Relaxed structures from a DFT study of interstitial C at the Σ9 (221)[1-10] symmetric tilt grain boundary in CsCl-type RuAl

They can include metastable forms and reference structures, such as a clean host or a free molecule. Learned potentials proposed many of the starting structures, and made any amorphous part.

A slab (Al72CRu72, net moment 3.7 μB), relaxed in r2SCAN with the first 21 atoms held:
145
Lattice="6.328 6.328 0 -6.328 6.328 0 0 0 36.23" pbc="T T F"
Al -2.109 6.254 15.664
Al 2.109 6.254 15.664
Al 0 12.582 15.664
Ru -4.219 7.867 16.067
Ru 0 7.867 16.067
Ru 4.219 7.867 16.067
Ru -2.109 4.2 17.331
Ru 2.109 4.2 17.331
Al -4.219 5.71 17.33
Al 0 5.71 17.33
Al 4.219 5.71 17.33
Ru 0 10.528 17.331
Al 0 2.807 17.37
Al -2.109 9.135 17.37
Al 2.109 9.135 17.37
Ru -4.219 7.859 18.601
Ru 0 7.859 18.601
Ru 4.219 7.859 18.601
Al -2.109 6.256 18.995
Al 2.109 6.256 18.995
Al 0 12.584 18.995
C 2.107 4.568 6.25
Ru 0.24 4.911 6.292
Ru 3.973 4.911 6.292
Ru -4.223 5.027 6.502
Al -2.001 6.4 6.799
Al 6.213 6.402 6.798
Al 2.106 6.553 6.831
Ru -4.222 7.619 7.251
Ru 0.005 7.753 7.262
Ru 4.206 7.755 7.264
Al -0.037 2.791 7.764
Al -2.079 9.119 7.764
Al 2.104 9.075 7.807
Ru -2.178 4.224 8.063
Ru 0.059 10.553 8.062
Ru 2.106 4.096 8.194
Al -0.002 5.604 8.724
Al 4.212 5.605 8.725
Al -4.222 5.658 8.889
Ru -0.024 0.69 9.261
Ru -2.092 7.018 9.261
Ru 2.105 7.003 9.301
Al -2.115 2.121 9.732
Al -0.002 8.45 9.731
Al -4.222 8.393 9.758
Ru -0.001 3.5 10.202
Ru -2.115 9.828 10.202
Ru 2.106 9.823 10.227
Al -2.109 4.881 10.666
Al 2.106 4.88 10.714
Al -0.006 11.209 10.667
Ru -0.006 6.321 11.188
Ru 4.22 6.321 11.188
Ru -4.221 6.314 11.254
Al -0.006 1.434 11.768
Al -2.108 7.762 11.768
Al 2.107 7.756 11.785
Ru -2.112 2.811 12.234
Ru 2.107 2.804 12.239
Ru -0.002 9.139 12.234
Al -0.003 4.187 12.681
Al -2.111 10.515 12.681
Al 2.107 10.502 12.697
Ru -2.111 5.63 13.165
Ru 2.106 5.628 13.177
Ru -0.004 11.957 13.165
Al -0.004 7.002 13.634
Al 4.218 7.002 13.634
Al -4.221 7.01 13.662
Ru -0.007 2.108 14.398
Ru -2.103 8.436 14.399
Ru 2.109 8.431 14.402
Al -2.111 3.613 14.675
Al 2.109 3.608 14.677
Al 0.001 9.94 14.675
Ru -4.219 4.895 15.144
Ru -0.001 4.896 15.139
Ru 4.218 4.896 15.139
Ru -4.217 4.89 19.518
Ru 0.001 4.89 19.518
Ru 4.22 4.89 19.518
Al -2.108 3.608 19.982
Al 2.111 3.607 19.982
Al 0.001 9.935 19.982
Ru 0.001 2.097 20.279
Ru -2.108 8.425 20.279
Ru 2.111 8.425 20.279
Al -4.217 6.988 21.029
Al 0.002 6.988 21.029
Al 4.221 6.988 21.029
Ru -2.107 5.624 21.489
Ru 2.111 5.624 21.489
Ru 0.002 11.952 21.489
Al 0.003 4.188 21.975
Al -2.107 10.516 21.975
Al 2.112 10.516 21.976
Ru -2.106 2.798 22.42
Ru 2.113 2.798 22.42
Ru 0.003 9.126 22.42
Al 0.003 1.427 22.899
Al -2.106 7.755 22.899
Al 2.113 7.755 22.899
Ru -4.215 6.322 23.477
Ru 0.003 6.322 23.477
Ru 4.222 6.322 23.477
Al -2.105 4.882 23.955
Al 2.114 4.882 23.955
Al 0.004 11.21 23.955
Ru 0.005 3.507 24.443
Ru -2.104 9.835 24.443
Ru 2.114 9.835 24.443
Al -2.104 2.123 24.914
Al 2.114 2.123 24.914
Al 0.005 8.451 24.914
Ru 0.006 0.68 25.411
Ru -2.104 7.008 25.411
Ru 2.115 7.008 25.411
Al -4.213 5.586 25.973
Al 0.006 5.586 25.973
Al 4.224 5.586 25.973
Ru -2.104 4.217 26.448
Ru 2.115 4.217 26.448
Ru 0.005 10.545 26.448
Al 0.006 2.788 26.904
Al -2.104 9.116 26.904
Al 2.115 9.116 26.904
Ru -4.213 7.711 27.359
Ru 0.006 7.711 27.359
Ru 4.224 7.711 27.359
Al -6.322 6.329 27.902
Al -2.104 6.329 27.902
Al 2.115 6.329 27.902
Ru -4.213 4.895 28.494
Ru 0.006 4.895 28.494
Ru 4.224 4.895 28.494
Al -2.103 3.473 28.87
Al 2.116 3.473 28.87
Al 0.006 9.801 28.87
Ru 0.007 2.109 29.372
Ru -2.103 8.437 29.372
Ru 2.116 8.437 29.372
Al -4.213 7.091 29.735
Al 0.006 7.091 29.735
Al 4.225 7.091 29.735

A slab (Al72CRu72, net moment 5.3 μB), relaxed in r2SCAN with the first 21 atoms held:
145
Lattice="6.328 6.328 0 -6.328 6.328 0 0 0 36.23" pbc="T T F"
Al -2.109 6.254 15.664
Al 2.109 6.254 15.664
Al 0 12.582 15.664
Ru -4.219 7.867 16.067
Ru 0 7.867 16.067
Ru 4.219 7.867 16.067
Ru -2.109 4.2 17.331
Ru 2.109 4.2 17.331
Al -4.219 5.71 17.33
Al 0 5.71 17.33
Al 4.219 5.71 17.33
Ru 0 10.528 17.331
Al 0 2.807 17.37
Al -2.109 9.135 17.37
Al 2.109 9.135 17.37
Ru -4.219 7.859 18.601
Ru 0 7.859 18.601
Ru 4.219 7.859 18.601
Al -2.109 6.256 18.995
Al 2.109 6.256 18.995
Al 0 12.584 18.995
Ru 0.175 4.715 6.32
Ru -4.192 5.028 6.468
Ru 4.219 5.02 6.471
C 1.403 3.279 6.574
Al 0.013 0.105 6.808
Al -2.04 6.4 6.765
Al 2.004 6.382 6.805
Ru -4.261 7.859 7.143
Ru 4.151 7.635 7.244
Ru -0.008 7.723 7.252
Al -0.18 2.738 7.84
Al -2.049 9.062 7.807
Al 2.091 9.058 7.772
Ru 0.012 10.554 8.048
Ru -2.188 4.205 8.058
Ru 2.217 4.206 8.136
Al -0.017 5.594 8.718
Al -4.23 5.652 8.831
Al 4.258 5.649 8.857
Ru -2.113 7.014 9.248
Ru 0.005 0.707 9.261
Ru 2.093 6.983 9.27
Al 2.115 2.115 9.736
Al 0.002 8.442 9.729
Al 4.191 8.437 9.741
Ru -0.004 3.506 10.213
Ru -2.106 9.821 10.217
Ru 2.097 9.825 10.207
Al -2.121 4.882 10.66
Al 2.108 4.882 10.719
Al 0 11.212 10.676
Ru -4.223 6.332 11.22
Ru -0.008 6.316 11.182
Ru 4.222 6.327 11.235
Al -0.003 1.436 11.774
Al -2.11 7.756 11.769
Al 2.103 7.757 11.767
Ru -2.114 2.816 12.23
Ru 2.106 2.808 12.237
Ru 0.001 9.139 12.232
Al -0.001 4.194 12.687
Al -2.11 10.511 12.69
Al 2.106 10.516 12.68
Ru -2.112 5.63 13.167
Ru 2.108 5.635 13.176
Ru -0.001 11.959 13.172
Al -4.22 7.005 13.648
Al -0.002 7.003 13.629
Al 4.219 7.012 13.65
Ru 0 2.11 14.402
Ru -2.106 8.435 14.4
Ru 2.108 8.438 14.402
Al -2.108 3.612 14.673
Al 2.11 3.613 14.676
Al -0.001 9.94 14.674
Ru -4.218 4.894 15.141
Ru -0.001 4.898 15.139
Ru 4.218 4.896 15.141
Ru -4.219 4.891 19.518
Ru 0 4.89 19.518
Ru 4.218 4.89 19.518
Al -2.109 3.608 19.982
Al 2.109 3.607 19.982
Al 0 9.935 19.982
Ru 0 2.097 20.279
Ru -2.11 8.425 20.279
Ru 2.109 8.425 20.278
Al -4.219 6.988 21.029
Al -0.001 6.988 21.029
Al 4.218 6.988 21.029
Ru -2.11 5.624 21.489
Ru 2.109 5.624 21.489
Ru -0.001 11.952 21.489
Al -0.001 4.188 21.975
Al -2.11 10.516 21.976
Al 2.109 10.516 21.975
Ru -2.109 2.798 22.42
Ru 2.109 2.798 22.42
Ru 0 9.126 22.42
Al 0 1.427 22.899
Al -2.11 7.755 22.899
Al 2.109 7.755 22.899
Ru -4.219 6.321 23.477
Ru -0.001 6.321 23.477
Ru 4.218 6.321 23.477
Al -2.11 4.882 23.955
Al 2.109 4.882 23.955
Al 0 11.21 23.955
Ru 0 3.507 24.443
Ru -2.109 9.834 24.443
Ru 2.109 9.834 24.443
Al -2.109 2.123 24.914
Al 2.109 2.122 24.914
Al 0 8.45 24.914
Ru 0 0.68 25.411
Ru -2.109 7.008 25.411
Ru 2.11 7.008 25.411
Al -4.219 5.586 25.973
Al 0 5.586 25.973
Al 4.219 5.586 25.973
Ru -2.11 4.217 26.448
Ru 2.109 4.216 26.448
Ru 0 10.544 26.448
Al 0 2.788 26.904
Al -2.11 9.115 26.904
Al 2.109 9.115 26.904
Ru -4.219 7.711 27.359
Ru 0 7.711 27.359
Ru 4.218 7.711 27.359
Al -0.001 0 27.902
Al -2.11 6.328 27.902
Al 2.109 6.328 27.902
Ru -4.219 4.895 28.494
Ru -0.001 4.895 28.494
Ru 4.218 4.894 28.494
Al -2.109 3.473 28.87
Al 2.109 3.473 28.87
Al 0 9.801 28.87
Ru 0 2.109 29.372
Ru -2.109 8.437 29.372
Ru 2.109 8.437 29.372
Al -4.219 7.091 29.735
Al -0.001 7.091 29.735
Al 4.218 7.091 29.735

A slab (Al72CRu72, net moment 5.7 μB), relaxed in r2SCAN with the first 21 atoms held:
145
Lattice="6.328 6.328 0 -6.328 6.328 0 0 0 36.23" pbc="T T F"
Al -2.109 6.254 15.664
Al 2.109 6.254 15.664
Al 0 12.582 15.664
Ru -4.219 7.867 16.067
Ru 0 7.867 16.067
Ru 4.219 7.867 16.067
Ru -2.109 4.2 17.331
Ru 2.109 4.2 17.331
Al -4.219 5.71 17.33
Al 0 5.71 17.33
Al 4.219 5.71 17.33
Ru 0 10.528 17.331
Al 0 2.807 17.37
Al -2.109 9.135 17.37
Al 2.109 9.135 17.37
Ru -4.219 7.859 18.601
Ru 0 7.859 18.601
Ru 4.219 7.859 18.601
Al -2.109 6.256 18.995
Al 2.109 6.256 18.995
Al 0 12.584 18.995
C -3.843 6.684 5.692
Ru -4.247 5.033 6.276
Ru 0.114 4.938 6.448
Ru 4.198 4.971 6.478
Al -0.002 0.051 6.822
Al -2.028 6.333 6.797
Al 2.116 6.46 6.801
Ru -4.21 7.76 7.178
Ru 0.024 7.714 7.262
Ru 4.222 7.687 7.262
Al -0.03 2.742 7.778
Al -2.081 9.063 7.789
Al 2.118 9.105 7.789
Ru 2.117 4.21 8.042
Ru -2.091 4.169 8.092
Ru -0.021 10.524 8.089
Al -4.208 5.597 8.748
Al -0.011 5.646 8.812
Al 4.228 5.653 8.841
Ru -2.129 7.014 9.244
Ru 0.037 0.687 9.257
Ru 2.111 7.019 9.278
Al -2.096 2.11 9.743
Al -0.007 8.443 9.735
Al 2.118 2.127 9.784
Ru 0.012 3.503 10.209
Ru -2.112 9.83 10.218
Ru 2.112 9.824 10.215
Al -2.105 4.878 10.662
Al 2.112 4.888 10.68
Al 0.007 11.207 10.676
Ru -4.213 6.314 11.2
Ru -0.001 6.327 11.218
Ru 4.226 6.326 11.229
Al 0.007 1.434 11.77
Al -2.109 7.758 11.765
Al 2.113 7.763 11.774
Ru -2.103 2.814 12.235
Ru 2.112 2.815 12.243
Ru 0 9.138 12.235
Al 0.003 4.188 12.684
Al -2.106 10.514 12.691
Al 2.111 10.513 12.684
Ru -2.108 5.63 13.166
Ru 2.111 5.635 13.169
Ru 0.004 11.959 13.169
Al -4.216 7.003 13.637
Al 0.001 7.006 13.645
Al 4.223 7.01 13.649
Ru 0.007 2.11 14.4
Ru -2.108 8.435 14.4
Ru 2.111 8.438 14.403
Al -2.106 3.612 14.675
Al 2.113 3.616 14.679
Al 0.001 9.941 14.674
Ru -4.217 4.897 15.14
Ru 0.001 4.897 15.14
Ru 4.221 4.898 15.142
Ru -4.219 4.89 19.518
Ru 0 4.89 19.518
Ru 4.218 4.89 19.518
Al -2.109 3.607 19.982
Al 2.109 3.607 19.982
Al 0 9.935 19.982
Ru -0.001 2.097 20.279
Ru -2.11 8.425 20.279
Ru 2.109 8.425 20.278
Al -4.219 6.988 21.029
Al -0.001 6.988 21.029
Al 4.218 6.988 21.029
Ru -2.11 5.624 21.489
Ru 2.109 5.623 21.489
Ru -0.001 11.951 21.489
Al 0 4.188 21.975
Al -2.11 10.516 21.975
Al 2.109 10.516 21.975
Ru -2.109 2.798 22.42
Ru 2.109 2.798 22.42
Ru 0 9.126 22.42
Al 0 1.427 22.899
Al -2.109 7.755 22.899
Al 2.109 7.755 22.899
Ru -4.219 6.321 23.477
Ru -0.001 6.321 23.477
Ru 4.218 6.321 23.477
Al -2.109 4.882 23.954
Al 2.109 4.882 23.955
Al 0 11.21 23.954
Ru 0 3.507 24.443
Ru -2.109 9.834 24.443
Ru 2.109 9.834 24.443
Al -2.109 2.122 24.914
Al 2.11 2.122 24.914
Al 0 8.45 24.914
Ru 0.001 0.68 25.411
Ru -2.109 7.008 25.411
Ru 2.11 7.008 25.411
Al -4.218 5.586 25.973
Al 0 5.586 25.973
Al 4.219 5.586 25.973
Ru -2.109 4.217 26.447
Ru 2.109 4.216 26.447
Ru 0 10.544 26.447
Al 0 2.788 26.904
Al -2.109 9.116 26.903
Al 2.109 9.115 26.903
Ru -4.219 7.711 27.359
Ru 0 7.711 27.359
Ru 4.219 7.711 27.359
Al 0 0 27.901
Al -2.11 6.328 27.901
Al 2.109 6.328 27.902
Ru -4.219 4.895 28.494
Ru 0 4.895 28.494
Ru 4.218 4.895 28.494
Al -2.109 3.473 28.87
Al 2.109 3.473 28.87
Al 0 9.801 28.87
Ru 0 2.109 29.372
Ru -2.109 8.437 29.372
Ru 2.11 8.437 29.372
Al -4.219 7.091 29.735
Al 0 7.091 29.735
Al 4.218 7.091 29.735
